Relaxed structures from a DFT study of an O vacancy near the interface of amorphous HfO2 on amorphous Al2O3

They can include metastable forms and reference structures, such as a clean host or a free molecule. Learned potentials proposed many of the starting structures, and made any amorphous part.

A periodic cell (Al52Hf40O157, charge +2), relaxed in r2SCAN:
249
Lattice="11 0 0 0 11 0 0 0 23.3476" pbc="T T T"
Al 3.401 7.135 0.042
O 0.838 4.502 0.17
Hf 0.14 6.545 0.26
Hf 1.276 9.473 0.338
Hf 4.812 2.272 0.414
O 9.727 3.124 0.541
O 2.508 0.133 0.571
O 3.819 5.418 0.554
Hf 8.24 1.889 0.826
Hf 8.267 9.108 1.002
Hf 4.615 9.945 0.99
O 10.189 8.292 1.14
O 1.848 7.585 1.16
O 4.568 7.782 1.319
O 8.768 0.05 1.406
O 7.425 5.402 1.496
O 1.072 1.939 1.68
O 6.456 9.856 1.739
O 5.174 3.718 1.917
O 4.487 1.167 2.012
O 10.22 5.646 1.991
Hf 5.244 5.751 2.027
Hf 0.135 3.772 2.166
O 1.038 9.787 2.383
O 7.097 1.762 2.564
O 3.581 9.944 2.694
Hf 2.435 0.723 2.768
O 1.696 4.44 3.041
Hf 2.833 8.085 3.119
O 8.481 9.061 3.135
Hf 10.654 8.367 3.183
Hf 8.453 5.316 3.263
O 3.823 6.367 3.376
Hf 7.401 10.903 3.392
O 9.561 3.514 3.484
O 6.564 6.468 3.562
Hf 5.324 2.625 3.659
O 1.137 7.188 3.717
O 3.51 1.865 4.135
O 9.391 6.963 4.161
O 7.138 3.987 4.264
O 8.999 0.59 4.449
O 1.299 0.849 4.433
O 4.556 4.302 4.508
Hf 2.586 5.191 4.636
Hf 7.448 7.952 4.73
O 6.36 9.769 4.709
Hf 8.423 2.546 5.025
O 3.135 8.568 5.011
O 10.761 9.185 4.99
O 6.489 1.556 5.097
Hf 10.787 0.138 5.484
O 1.902 3.524 5.565
Hf 5.713 5.589 5.654
O 7.73 6.089 5.798
O 5.735 7.618 5.865
Hf 4.605 9.294 6.044
O 4.185 0.28 6.056
Hf 2.635 1.647 6.103
O 10.031 5.09 6.12
O 1.302 6.058 6.058
Hf 10.491 7.182 6.107
O 10.297 2.113 6.17
O 8.579 8.611 6.215
O 3.799 5.858 6.469
O 1.417 0.032 6.834
O 8.082 3.179 6.883
O 4.346 2.828 6.954
Hf 0.612 4.125 7.007
Hf 5.652 1.243 7.172
O 0.888 8.205 7.317
O 9.889 10.635 7.397
O 7.712 0.819 7.479
O 6.259 5.01 7.529
Hf 8.399 5.112 7.493
Hf 7.911 9.833 7.579
Hf 2.525 6.952 7.664
O 5.864 10.122 7.677
O 1.594 2.439 7.827
O 3.671 8.702 7.849
O 9.571 6.923 7.874
Hf 9.401 1.798 8.073
O 10.05 3.805 8.417
O 1.47 5.329 8.405
Hf 0.63 9.94 8.351
O 3.837 0.792 8.645
Hf 4.848 4.038 8.601
O 5.967 2.359 8.909
O 4.092 5.903 9.296
O 10.975 0.824 9.352
O 8.364 9.243 9.376
Hf 4.247 9.935 9.426
O 8.343 5.477 9.548
Hf 2.188 1.657 9.6
O 3.16 3.514 9.674
O 2.096 10.336 9.751
O 2.193 7.303 9.928
Hf 9.395 7.321 9.882
O 10.957 8.681 9.903
O 8.8 2.171 9.96
O 5.75 8.46 10.018
Hf 2.157 5.217 10.291
O 5.83 10.954 10.405
Hf 9.556 4.031 10.503
O 0.753 3.789 10.589
O 5.602 3.984 10.788
Hf 5.584 1.9 10.858
Hf 4.495 7.138 10.866
O 10.496 6.047 11.026
Hf 7.21 9.604 11.055
O 3.696 1.523 11.245
O 3.59 8.954 11.248
Hf 10.184 0.79 11.271
Hf 1.476 8.844 11.326
O 8.344 7.878 11.515
O 1.253 1.43 11.569
O 8.232 0.252 11.778
O 8.235 4.437 12.042
Al 6.511 4.784 12.017
O 3.17 5.94 12.016
O 6.109 6.515 12.022
O 10.091 2.653 12.072
O 10.964 10.078 12.111
Al 0.796 3.136 12.247
Al 2.712 1.182 12.707
O 6.476 1.999 12.703
Al 10.709 6.247 12.788
O 1.089 7.417 12.847
Al 7.448 7.338 12.984
O 6.773 9.121 13.002
O 0.544 4.715 13.154
Al 8.152 1.369 13.276
O 2.068 10.515 13.292
O 2.124 2.81 13.431
O 4.262 0.566 13.584
O 9.029 6.329 13.598
Al 2.697 6.608 13.638
O 9.835 0.741 13.654
O 6.559 4.6 13.818
Al 8.348 4.541 13.948
Al 0.296 10.642 13.899
O 3.494 8.214 14.033
Al 5.561 1.537 14.156
O 8.59 2.81 14.297
Al 3.531 10.021 14.269
O 4.321 5.895 14.473
O 7.014 0.537 14.727
Al 1.441 4.035 14.713
O 6.712 7.289 14.742
Al 6.821 9.664 14.668
Al 10.128 2.051 15.019
Al 5.335 4.629 15.047
Al 4.861 7.541 15.032
O 0.72 1.102 15.126
O 1.901 5.794 15.083
O 10.822 9.53 15.194
O 5.093 2.841 15.261
O 10.774 3.735 15.423
O 5.19 9.483 15.354
O 8.264 9.123 15.509
O 8.386 5.155 15.833
O 3.12 10.846 15.792
Al 8.178 7.27 15.885
O 2.346 3.154 16.03
Al 2.153 1.306 16.097
O 9.241 1.069 16.191
O 9.943 7.014 16.282
Al 9.362 10.299 16.333
Al 10.193 5.103 16.495
Al 0.068 8.368 16.494
Al 7.466 1.063 16.595
O 4.312 7.347 16.698
O 5.798 4.736 16.839
Al 2.222 6.197 16.815
O 5.516 0.805 16.962
Al 4.429 10.33 16.974
Al 5.365 2.557 17.051
O 7.168 2.685 17.245
O 1.62 7.86 17.182
Al 7.621 4.418 17.265
O 0.689 5.424 17.389
O 7.328 7.374 17.496
O 10.398 9.662 17.611
O 7.932 10.697 17.575
O 2.59 1.506 17.785
Al 2.53 3.355 17.803
Al 5.571 7.68 17.839
O 3.169 5.14 17.88
O 9.567 4.194 18
O 5.535 9.401 18.16
O 3.013 10.038 18.186
O 4.372 3.141 18.418
Al 4.882 4.987 18.42
Al 2.134 8.64 18.696
O 7.547 5.22 18.873
Al 7.013 10.05 18.871
O 1.204 3.472 19.011
Al 0.227 4.978 19.072
O 5.236 6.579 19.145
Al 8.065 7.061 19.183
Al 10.732 10.384 19.178
Al 2.757 0.448 19.283
O 9.763 6.658 19.508
O 0.938 0.588 19.564
Al 8.8 4.246 19.624
O 0.633 8.944 19.66
O 7.95 8.861 19.721
O 1.164 6.194 19.989
O 3.049 7.918 19.985
O 6.699 0.375 20.069
O 9.519 0.161 20.219
O 5.407 4.4 20.193
O 2.838 1.923 20.342
Al 1.111 2.241 20.266
O 7.837 2.964 20.404
Al 4.039 3.172 20.383
Al 0.022 7.481 20.455
Al 8.137 1.242 20.556
O 10.262 4.152 20.578
O 3.83 10.579 20.553
Al 2.745 6.29 20.795
O 7.29 6.895 20.811
Al 5.753 6.056 20.896
O 3.059 4.502 21.121
Al 4.07 8.829 21.154
Al 5.327 0.226 21.267
O 5.181 2.199 21.362
Al 6.484 3.456 21.512
Al 7.391 8.528 21.504
O 5.774 9.322 21.513
O 4.396 6.931 21.706
O 0.571 2.423 21.946
Al 9.708 10.868 22.024
O 6.56 5.061 22.247
O 0.136 8.023 22.151
O 8.584 1.198 22.258
O 8.615 9.561 22.345
Al 10.465 3.875 22.394
O 2.028 6.319 22.442
O 9.532 5.547 22.688
O 3.21 8.942 22.798
O 0.244 10.982 22.807
Al 2.586 4.542 22.906
O 5.251 0.369 23.035
O 2.939 2.777 23.226
O 6.738 2.754 23.2
Al 7.829 5.882 23.167
Al 1.468 1.538 23.302
O 7.425 7.614 23.253

A periodic cell (Al52Hf40O157, charge +2), relaxed in r2SCAN:
249
Lattice="11 0 0 0 11 0 0 0 23.3476" pbc="T T T"
Al 3.4 7.145 0.014
O 6.653 2.704 0.083
O 0.817 4.533 0.145
Hf 0.13 6.549 0.305
Hf 1.308 9.51 0.324
Hf 4.706 2.197 0.429
O 2.514 0.183 0.544
O 9.712 3.11 0.533
O 3.769 5.428 0.541
Hf 8.246 1.831 0.855
Hf 8.206 9.033 1.039
Hf 4.598 9.934 1.03
O 1.839 7.604 1.144
O 10.081 8.173 1.193
O 4.525 7.764 1.345
O 8.705 10.976 1.487
O 7.462 5.395 1.58
O 1.036 1.934 1.67
O 6.41 9.789 1.806
O 5.075 3.685 1.948
Hf 5.268 5.705 1.944
O 4.485 1.081 2.047
O 10.229 5.615 2.02
Hf 0.108 3.762 2.166
O 0.913 9.852 2.325
O 7.133 1.742 2.666
O 3.465 9.888 2.681
Hf 2.365 0.692 2.755
O 1.679 4.414 3.053
Hf 2.879 7.975 3.111
Hf 10.651 8.39 3.196
O 8.459 9.024 3.185
Hf 8.466 5.309 3.353
O 3.862 6.256 3.369
Hf 7.384 10.857 3.412
O 9.552 3.495 3.526
O 6.541 6.452 3.584
Hf 5.29 2.575 3.672
O 1.139 7.198 3.683
O 3.453 1.827 4.116
O 9.425 6.966 4.194
O 7.096 3.967 4.299
O 1.249 0.798 4.434
O 8.963 0.534 4.508
O 4.533 4.22 4.565
Hf 2.603 5.094 4.64
O 6.33 9.718 4.737
Hf 7.452 7.927 4.758
Hf 8.384 2.501 5.023
O 3.192 8.421 5.023
O 10.765 9.148 5.047
O 6.446 1.532 5.154
Hf 10.754 0.108 5.516
O 1.833 3.473 5.553
Hf 5.762 5.538 5.593
O 7.784 6.016 5.737
O 5.744 7.544 5.921
O 4.136 0.209 6.045
Hf 2.6 1.591 6.081
O 1.382 6.051 6.082
Hf 4.613 9.242 6.061
O 10.277 2.068 6.201
O 10.082 5.127 6.176
Hf 10.527 7.192 6.159
O 8.546 8.59 6.269
O 3.859 5.614 6.635
O 4.264 2.763 6.834
O 1.377 0.006 6.862
O 8.111 3.175 6.876
Hf 0.637 4.125 7.045
Hf 5.611 1.218 7.169
O 0.918 8.174 7.376
O 9.851 10.611 7.441
O 6.317 5.002 7.502
Hf 8.425 5.107 7.511
O 7.68 0.811 7.558
Hf 7.893 9.814 7.636
Hf 2.571 6.908 7.715
O 5.85 10.104 7.676
O 1.605 2.435 7.828
O 9.574 6.951 7.942
O 3.689 8.672 7.904
Hf 9.377 1.792 8.083
Hf 4.701 4.127 8.326
O 10.039 3.809 8.426
Hf 0.597 9.914 8.38
O 1.491 5.304 8.47
O 3.833 0.825 8.614
O 5.894 2.492 8.773
O 4.014 5.914 9.24
O 10.942 0.82 9.376
O 8.332 9.194 9.447
Hf 4.244 10.011 9.438
Hf 2.127 1.657 9.61
O 8.363 5.49 9.578
O 3.288 3.459 9.741
O 2.072 10.356 9.726
O 10.941 8.651 9.947
O 8.837 2.189 10.019
O 2.21 7.29 10.004
Hf 9.363 7.32 9.966
O 5.729 8.537 10.049
O 5.881 0.076 10.321
O 0.863 3.589 10.448
Hf 2.186 5.157 10.366
Hf 9.597 4.039 10.505
Hf 5.415 2.069 10.708
O 5.623 4.084 10.747
Hf 4.387 7.202 10.776
O 10.582 5.98 11.005
Hf 7.151 9.701 11.056
O 3.634 1.343 11.197
Hf 10.137 0.858 11.303
O 3.567 9.027 11.254
Hf 1.466 8.908 11.361
O 1.227 1.326 11.605
O 8.297 7.863 11.701
O 8.204 0.278 11.779
Al 6.537 4.868 11.944
O 8.271 4.568 12.017
O 3.269 5.991 12.022
O 5.965 6.561 11.991
O 10.201 2.766 12.125
O 10.897 10.1 12.106
Al 0.953 3.048 12.162
O 6.352 2.072 12.567
Al 2.72 1.048 12.692
Al 10.991 6.111 12.729
O 1.081 4.716 12.847
O 1.17 7.442 12.828
Al 7.061 7.541 12.933
O 6.537 9.245 13.009
Al 8.012 1.345 13.279
O 2.038 10.382 13.26
O 2.284 2.707 13.364
O 4.22 0.501 13.615
O 9.749 0.757 13.646
Al 2.707 6.611 13.637
O 6.589 4.695 13.747
Al 8.391 4.486 13.866
O 9.72 5.791 13.892
Al 0.246 10.685 13.857
Al 5.509 1.569 14.054
O 8.534 2.785 14.234
O 3.481 8.18 14.165
Al 3.482 9.984 14.322
O 6.91 0.571 14.524
Al 1.572 3.962 14.57
O 4.219 5.875 14.564
O 6.742 7.325 14.727
Al 6.685 9.85 14.69
O 0.769 1.167 14.93
Al 10.146 2.11 14.863
Al 5.327 4.591 14.913
O 1.645 5.832 15.031
O 10.859 3.757 15.138
O 5.116 2.836 15.237
Al 4.838 7.522 15.168
O 10.685 9.725 15.222
O 5.131 9.466 15.472
O 8.082 9.335 15.641
Al 10.181 5.43 15.707
O 8.423 5.071 15.822
O 3.029 10.818 15.809
Al 2.131 1.334 16.031
O 2.382 3.188 15.962
Al 8.095 7.554 15.959
O 9.847 7.279 16.09
O 9.489 1.305 16.32
Al 9.256 10.516 16.38
Al 10.972 8.588 16.502
O 5.777 4.935 16.625
Al 1.641 6.17 16.764
O 4.558 7.212 16.886
Al 4.376 10.375 17.044
Al 5.345 2.542 17.059
Al 7.438 4.635 17.175
O 1.485 7.898 17.155
O 5.133 0.893 17.347
O 7.099 2.883 17.28
O 0.119 5.428 17.305
Al 8.323 1.679 17.567
O 7.385 7.266 17.576
O 2.424 1.577 17.739
O 2.8 5.282 17.654
O 10.335 9.81 17.656
O 7.977 10.982 17.708
Al 2.47 3.396 17.766
Al 4.521 5.472 17.785
Al 5.716 7.747 18.087
O 5.6 9.46 18.211
O 2.987 10.068 18.197
O 4.321 3.514 18.264
O 8.185 5.082 18.7
Al 2.159 8.641 18.675
O 1.114 3.647 18.948
Al 7.043 10.196 18.952
O 8.982 2.252 19.083
Al 0.167 5.225 19.143
O 5.239 6.398 19.144
Al 2.797 0.544 19.245
Al 8.245 7.012 19.234
Al 10.8 10.478 19.238
O 9.955 6.856 19.531
O 0.989 0.689 19.63
O 7.853 8.811 19.693
O 0.744 9.055 19.671
Al 8.772 3.87 19.8
O 1.31 6.365 19.878
O 3.19 7.986 19.918
O 2.93 2.122 20.147
O 6.802 0.52 20.157
Al 1.169 2.381 20.199
Al 4.232 3.302 20.27
O 5.758 4.253 20.327
O 9.559 10.984 20.349
O 10.283 4.363 20.524
Al 0.179 7.63 20.521
Al 8.337 1.357 20.597
O 3.868 10.692 20.554
Al 2.87 6.362 20.763
O 7.338 6.757 20.779
Al 5.763 5.936 20.932
O 3.217 4.594 21.054
Al 4.107 8.929 21.141
O 8.041 3.112 21.166
Al 5.382 0.321 21.288
O 5.812 9.353 21.449
O 5.128 2.224 21.497
Al 7.363 8.453 21.496
O 4.44 6.965 21.694
Al 6.464 3.48 21.807
O 0.545 2.502 21.872
Al 9.688 10.731 22.094
O 0.218 8.139 22.217
O 8.56 1.035 22.363
Al 10.4 3.919 22.376
O 2.027 6.34 22.37
O 8.627 9.4 22.393
O 6.389 5.125 22.521
O 9.502 5.589 22.725
O 0.229 0.02 22.85
Al 2.578 4.562 22.838
O 3.242 8.964 22.786
O 5.26 0.318 23.065
O 2.865 2.799 23.191
Al 7.803 5.883 23.244
Al 1.398 1.568 23.271
O 7.303 7.586 23.267

A periodic cell (Al52Hf40O157, charge +2), relaxed in r2SCAN:
249
Lattice="11 0 0 0 11 0 0 0 23.3476" pbc="T T T"
Al 3.31 7.083 0.042
O 7.338 7.583 0.005
O 0.776 4.486 0.151
Hf 0.08 6.538 0.2
Hf 1.213 9.449 0.359
Hf 4.755 2.37 0.46
O 9.693 3.107 0.538
O 3.761 5.375 0.54
O 2.461 0.108 0.583
Hf 8.218 1.839 0.756
Hf 4.6 9.867 0.917
Hf 8.233 9.074 1.044
O 10.187 8.3 1.12
O 1.787 7.522 1.173
O 4.519 7.738 1.273
O 8.722 0.023 1.435
O 7.41 5.365 1.449
O 1.039 1.927 1.689
O 6.411 9.836 1.744
O 5.181 3.775 1.945
O 10.219 5.685 1.982
Hf 5.239 5.792 1.991
O 4.41 1.302 2.066
Hf 0.12 3.767 2.141
O 1.063 9.696 2.428
O 7.072 1.751 2.551
O 3.61 9.937 2.636
Hf 2.436 0.716 2.751
O 1.69 4.421 3.015
Hf 2.817 8.096 3.101
O 8.464 9.026 3.148
Hf 8.42 5.297 3.203
Hf 10.66 8.24 3.161
O 3.829 6.378 3.375
Hf 7.379 10.899 3.372
O 9.547 3.521 3.463
O 6.568 6.462 3.529
Hf 5.29 2.629 3.66
O 1.169 7.113 3.759
O 3.483 1.853 4.169
O 9.361 6.914 4.171
O 7.124 3.996 4.257
O 8.974 0.584 4.437
O 1.266 0.841 4.398
O 4.514 4.292 4.533
Hf 2.549 5.207 4.605
Hf 7.427 7.935 4.729
O 6.361 9.768 4.731
O 10.744 9.134 4.945
Hf 8.404 2.549 4.987
O 3.111 8.621 4.978
O 6.463 1.569 5.099
Hf 10.763 0.094 5.425
O 1.871 3.525 5.534
Hf 5.677 5.573 5.664
O 7.682 6.097 5.84
O 5.681 7.599 5.817
Hf 4.586 9.288 6.037
O 4.17 0.274 6.075
Hf 2.606 1.642 6.063
O 10.291 2.095 6.142
O 9.997 5.074 6.117
O 1.273 6.03 6.081
Hf 10.456 7.156 6.102
O 8.57 8.583 6.215
O 3.772 5.84 6.494
O 1.413 0.014 6.777
O 8.067 3.162 6.861
O 4.316 2.821 6.973
Hf 0.595 4.104 6.983
Hf 5.631 1.243 7.166
O 0.861 8.182 7.302
O 9.881 10.617 7.358
O 7.689 0.805 7.488
Hf 8.372 5.094 7.49
O 6.227 4.997 7.552
Hf 7.903 9.82 7.566
Hf 2.485 6.913 7.68
O 5.851 10.092 7.689
O 1.613 2.432 7.804
O 3.651 8.667 7.844
O 9.551 6.895 7.881
Hf 9.389 1.791 8.011
Hf 0.657 9.934 8.288
O 10.027 3.784 8.397
O 1.459 5.262 8.412
Hf 4.794 4.048 8.602
O 3.881 0.759 8.664
O 5.961 2.387 8.897
O 0.026 0.829 9.243
O 4.036 5.93 9.308
O 8.359 9.234 9.363
Hf 4.29 9.877 9.408
Hf 2.239 1.642 9.559
O 8.355 5.441 9.569
O 3.098 3.539 9.71
O 2.117 10.289 9.725
O 1.998 7.263 9.876
Hf 9.413 7.32 9.874
O 10.898 8.77 9.89
O 8.85 2.128 9.953
O 5.794 8.425 10.036
Hf 2.052 5.222 10.327
O 5.857 10.935 10.438
Hf 9.529 3.997 10.483
O 0.637 3.76 10.647
Hf 5.627 1.904 10.831
O 5.608 4.022 10.778
Hf 4.603 7.047 10.891
O 10.549 6.057 10.997
Hf 10.256 0.69 11.111
Hf 7.251 9.597 11.069
O 3.736 1.565 11.213
Hf 1.492 8.768 11.236
O 3.594 8.831 11.177
O 1.294 1.415 11.491
O 8.387 7.869 11.519
O 8.351 0.195 11.794
Al 6.577 4.719 12.035
O 3.172 5.964 12.006
O 6.199 6.47 12.046
O 8.306 4.368 12.068
O 0.025 10.108 12.117
O 10.071 2.348 12.223
Al 0.725 3.041 12.274
O 6.58 2.103 12.618
Al 2.769 1.223 12.668
Al 10.725 6.229 12.771
O 1.11 7.399 12.823
Al 7.516 7.327 13.014
O 6.834 9.103 13.014
O 0.47 4.65 13.157
Al 8.271 1.354 13.265
O 2.14 10.608 13.309
O 2.074 2.767 13.441
O 4.34 0.65 13.534
O 9.068 6.307 13.569
Al 2.739 6.671 13.636
O 6.612 4.614 13.84
Al 0.396 10.617 13.84
Al 8.401 4.539 13.998
O 3.534 8.287 14.02
O 9.687 0.416 14.087
Al 5.662 1.63 14.086
Al 3.616 10.103 14.248
O 8.671 2.796 14.318
O 4.367 5.989 14.461
O 7.037 0.592 14.561
Al 6.861 9.817 14.622
Al 1.418 4.046 14.7
O 6.797 7.35 14.792
Al 5.362 4.707 15.042
O 1.915 5.8 15.043
Al 4.914 7.633 15.038
O 10.984 9.403 15.057
O 0.664 1.08 15.216
Al 10.089 2.088 15.19
O 5.121 2.903 15.234
O 5.237 9.569 15.307
O 10.79 3.748 15.493
O 8.236 9.353 15.648
O 8.417 5.122 15.836
Al 9.652 10.486 15.797
O 3.208 10.949 15.765
O 2.351 3.188 16.008
Al 8.172 7.501 15.987
Al 2.173 1.349 16.077
O 9.895 7.087 16.289
O 9.198 1.124 16.417
Al 10.151 5.14 16.509
Al 0.045 8.414 16.514
O 4.379 7.491 16.704
O 5.776 4.906 16.819
Al 2.151 6.212 16.787
Al 4.499 10.388 16.935
O 5.668 0.844 16.98
Al 7.568 1.207 17.042
Al 5.363 2.592 17.003
O 1.627 7.897 17.126
O 7.123 2.873 17.29
Al 7.546 4.592 17.273
O 0.644 5.486 17.379
O 10.341 9.841 17.407
O 7.349 7.397 17.558
O 2.619 1.532 17.755
Al 2.53 3.386 17.784
O 3.138 5.21 17.859
Al 5.612 7.762 17.871
O 9.589 4.259 18.045
O 5.64 9.511 18.096
O 3.087 10.057 18.153
O 4.353 3.197 18.339
Al 4.846 5.059 18.401
O 7.949 0.457 18.539
Al 2.167 8.666 18.635
O 7.542 5.254 18.939
O 1.192 3.498 18.983
Al 0.167 4.979 19.059
Al 6.899 10.175 19.105
Al 10.687 10.428 19.052
Al 2.731 0.456 19.243
O 5.263 6.645 19.161
Al 8.003 7.075 19.299
O 0.908 0.625 19.457
O 9.711 6.8 19.525
O 0.612 8.973 19.488
Al 8.743 4.157 19.612
O 7.71 8.841 19.815
O 1.097 6.208 19.971
O 2.998 7.918 19.969
O 5.339 4.42 20.141
Al 1.084 2.247 20.231
O 2.818 1.928 20.289
O 7.771 2.874 20.345
O 9.595 10.987 20.311
Al 8.136 1.102 20.365
Al 3.986 3.209 20.37
Al 0.015 7.564 20.403
O 6.57 0.271 20.462
O 10.206 4.139 20.571
O 3.744 10.556 20.59
Al 2.673 6.28 20.779
Al 5.7 6.03 20.917
O 7.266 6.86 20.964
O 2.976 4.494 21.101
Al 3.972 8.802 21.201
Al 5.134 0.302 21.41
O 5.065 2.249 21.405
Al 6.468 3.374 21.502
Al 7.25 8.53 21.627
O 4.305 6.883 21.693
O 5.602 9.257 21.808
O 0.546 2.402 21.918
O 0.13 8.078 22.113
Al 9.664 10.822 22.063
O 8.591 1.207 22.187
O 6.472 4.985 22.243
Al 10.416 3.836 22.378
O 1.948 6.294 22.424
O 8.529 9.539 22.408
O 9.479 5.532 22.669
O 3.085 8.889 22.805
Al 2.517 4.515 22.889
O 0.181 10.988 22.892
O 5.131 0.444 23.138
Al 7.762 5.868 23.099
O 6.7 2.711 23.192
O 2.868 2.763 23.225
Al 1.408 1.506 23.306

A periodic cell (Al52Hf40O157, charge +2), relaxed in HSE06:
249
Lattice="11 0 0 0 11 0 0 0 23.3476" pbc="T T T"
Al 3.306 7.064 0.027
O 0.772 4.483 0.147
Hf 0.081 6.535 0.193
Hf 1.217 9.452 0.356
Hf 4.741 2.392 0.464
O 9.689 3.098 0.534
O 3.759 5.358 0.525
O 2.435 0.119 0.565
Hf 8.21 1.835 0.747
Hf 4.646 9.815 0.844
Hf 8.259 9.072 1.028
O 10.21 8.305 1.119
O 1.793 7.518 1.155
O 4.533 7.705 1.242
O 8.721 0.025 1.436
O 7.403 5.377 1.44
O 1.043 1.93 1.691
O 6.432 9.821 1.713
O 5.194 3.783 1.947
O 10.219 5.688 1.975
Hf 5.237 5.791 1.992
O 4.382 1.357 2.072
Hf 0.123 3.768 2.139
O 1.087 9.678 2.429
O 7.063 1.734 2.543
O 3.632 9.931 2.543
Hf 2.452 0.709 2.734
O 1.675 4.422 3.03
Hf 2.827 8.111 3.072
O 8.475 9.016 3.132
Hf 8.418 5.296 3.19
Hf 10.673 8.23 3.164
O 3.826 6.385 3.364
Hf 7.401 10.889 3.351
O 9.545 3.528 3.455
O 6.574 6.46 3.529
Hf 5.29 2.632 3.663
O 1.193 7.123 3.757
O 3.496 1.837 4.185
O 7.135 3.996 4.247
O 9.367 6.909 4.172
O 8.977 0.591 4.43
O 1.278 0.834 4.389
O 4.519 4.303 4.53
Hf 2.551 5.22 4.605
Hf 7.438 7.934 4.726
O 6.378 9.77 4.713
O 3.147 8.686 4.924
O 10.743 9.132 4.939
Hf 8.404 2.55 4.987
O 6.467 1.591 5.113
Hf 10.773 0.097 5.416
O 1.886 3.535 5.548
Hf 5.678 5.583 5.663
O 7.684 6.101 5.845
O 5.698 7.611 5.811
Hf 4.603 9.297 6.031
O 4.179 0.281 6.105
Hf 2.61 1.643 6.06
O 10.294 2.088 6.138
O 10.004 5.084 6.141
O 1.27 6.036 6.084
Hf 10.448 7.16 6.112
O 8.573 8.589 6.214
O 3.77 5.883 6.463
O 1.408 0.017 6.772
O 8.087 3.162 6.865
O 4.329 2.823 6.998
Hf 0.607 4.106 6.991
Hf 5.64 1.249 7.18
O 0.86 8.184 7.303
O 9.885 10.621 7.354
O 7.699 0.806 7.505
O 6.225 4.995 7.545
Hf 8.377 5.095 7.492
Hf 7.914 9.823 7.572
Hf 2.48 6.92 7.675
O 5.865 10.092 7.689
O 1.617 2.424 7.81
O 3.658 8.667 7.831
O 9.539 6.904 7.888
Hf 9.402 1.795 8.01
Hf 0.656 9.94 8.288
O 10.039 3.784 8.405
O 1.491 5.254 8.407
Hf 4.819 4.04 8.625
O 3.901 0.757 8.695
O 5.976 2.381 8.919
O 0.034 0.815 9.251
O 4.055 5.919 9.328
O 8.357 9.232 9.371
Hf 4.297 9.868 9.407
Hf 2.251 1.637 9.567
O 8.365 5.435 9.569
O 3.118 3.528 9.711
O 2.122 10.279 9.718
O 2.002 7.251 9.868
Hf 9.406 7.32 9.88
O 10.903 8.76 9.886
O 8.889 2.124 9.96
O 5.797 8.427 10.046
Hf 2.087 5.217 10.32
Hf 9.546 4.003 10.494
O 5.851 10.926 10.461
O 0.658 3.782 10.662
Hf 5.614 1.891 10.846
O 5.615 4.009 10.795
Hf 4.612 7.049 10.904
O 10.527 6.058 11.012
Hf 10.258 0.711 11.121
Hf 7.256 9.597 11.08
O 3.726 1.565 11.234
Hf 1.489 8.759 11.225
O 3.589 8.822 11.169
O 1.296 1.424 11.493
O 8.387 7.872 11.527
O 8.353 0.202 11.802
Al 6.585 4.715 12.042
O 3.177 5.971 12.01
O 8.307 4.363 12.073
O 6.208 6.465 12.05
O 0.036 10.114 12.118
O 10.085 2.371 12.222
Al 0.734 3.052 12.281
O 6.566 2.091 12.632
Al 2.759 1.226 12.684
Al 10.723 6.225 12.778
O 1.108 7.393 12.822
Al 7.521 7.322 13.02
O 6.839 9.098 13.02
O 0.471 4.653 13.17
Al 8.25 1.34 13.28
O 2.133 10.622 13.333
O 4.33 0.652 13.549
O 2.064 2.764 13.455
O 9.066 6.301 13.577
Al 2.735 6.672 13.639
O 6.614 4.616 13.843
Al 0.389 10.614 13.844
Al 8.402 4.533 13.998
O 3.529 8.29 14.026
O 9.684 0.42 14.089
Al 5.654 1.622 14.101
O 8.662 2.788 14.316
Al 3.608 10.107 14.26
O 4.37 5.995 14.463
O 7.028 0.578 14.566
Al 6.858 9.802 14.629
Al 1.404 4.043 14.709
O 6.798 7.362 14.798
Al 5.364 4.711 15.041
O 1.918 5.794 15.047
Al 4.909 7.636 15.042
O 10.973 9.403 15.061
O 0.646 1.072 15.237
Al 10.077 2.081 15.19
O 5.119 2.909 15.234
O 5.229 9.572 15.309
O 10.774 3.744 15.494
O 8.236 9.353 15.654
O 8.412 5.117 15.843
Al 9.65 10.489 15.8
O 3.204 10.952 15.775
O 2.335 3.18 16.014
Al 8.17 7.507 15.993
Al 2.16 1.346 16.082
O 9.888 7.088 16.294
O 9.178 1.119 16.418
Al 10.139 5.134 16.514
Al 0.035 8.415 16.518
O 4.386 7.493 16.706
O 5.769 4.898 16.819
Al 2.133 6.205 16.788
Al 4.495 10.393 16.935
O 5.659 0.855 16.976
Al 7.553 1.209 17.048
Al 5.36 2.606 17
O 1.616 7.891 17.128
O 7.116 2.876 17.293
Al 7.538 4.593 17.277
O 0.633 5.476 17.379
O 10.342 9.847 17.409
O 7.348 7.4 17.562
O 2.61 1.53 17.757
Al 2.523 3.382 17.784
O 3.128 5.209 17.854
Al 5.615 7.769 17.87
O 9.586 4.261 18.053
O 5.634 9.518 18.093
O 3.081 10.054 18.153
O 4.342 3.202 18.333
Al 4.834 5.066 18.393
O 7.917 0.466 18.551
Al 2.161 8.662 18.633
O 7.539 5.255 18.941
O 1.19 3.491 18.986
Al 0.164 4.968 19.061
Al 6.878 10.179 19.116
Al 10.691 10.427 19.053
Al 2.727 0.453 19.238
O 5.26 6.647 19.153
Al 7.991 7.076 19.303
O 0.912 0.62 19.468
O 9.697 6.809 19.534
O 0.606 8.969 19.485
Al 8.741 4.161 19.615
O 7.675 8.839 19.822
O 1.092 6.208 19.959
O 2.993 7.92 19.968
O 5.329 4.425 20.128
Al 1.092 2.242 20.234
O 2.825 1.921 20.284
O 7.77 2.874 20.345
O 9.587 10.992 20.297
Al 8.123 1.099 20.366
Al 3.98 3.218 20.355
Al 0.01 7.559 20.399
O 6.56 0.257 20.487
O 10.204 4.139 20.57
O 3.759 10.55 20.581
Al 2.667 6.28 20.771
Al 5.696 6.026 20.906
O 7.255 6.861 20.964
O 2.967 4.494 21.086
Al 3.971 8.799 21.199
Al 5.109 0.35 21.406
O 5.06 2.263 21.389
Al 6.468 3.373 21.497
Al 7.241 8.527 21.633
O 4.296 6.873 21.677
O 0.542 2.4 21.913
O 5.586 9.235 21.87
Al 9.66 10.824 22.047
O 0.124 8.063 22.106
O 8.588 1.206 22.18
O 6.478 4.981 22.228
Al 10.411 3.834 22.378
O 1.942 6.283 22.414
O 8.527 9.543 22.395
O 9.478 5.521 22.668
O 3.078 8.878 22.793
Al 2.509 4.511 22.874
O 0.167 10.978 22.885
O 5.098 0.462 23.134
Al 7.765 5.864 23.089
O 6.691 2.702 23.182
O 2.859 2.765 23.21
Al 1.396 1.511 23.307
O 7.369 7.582 23.342
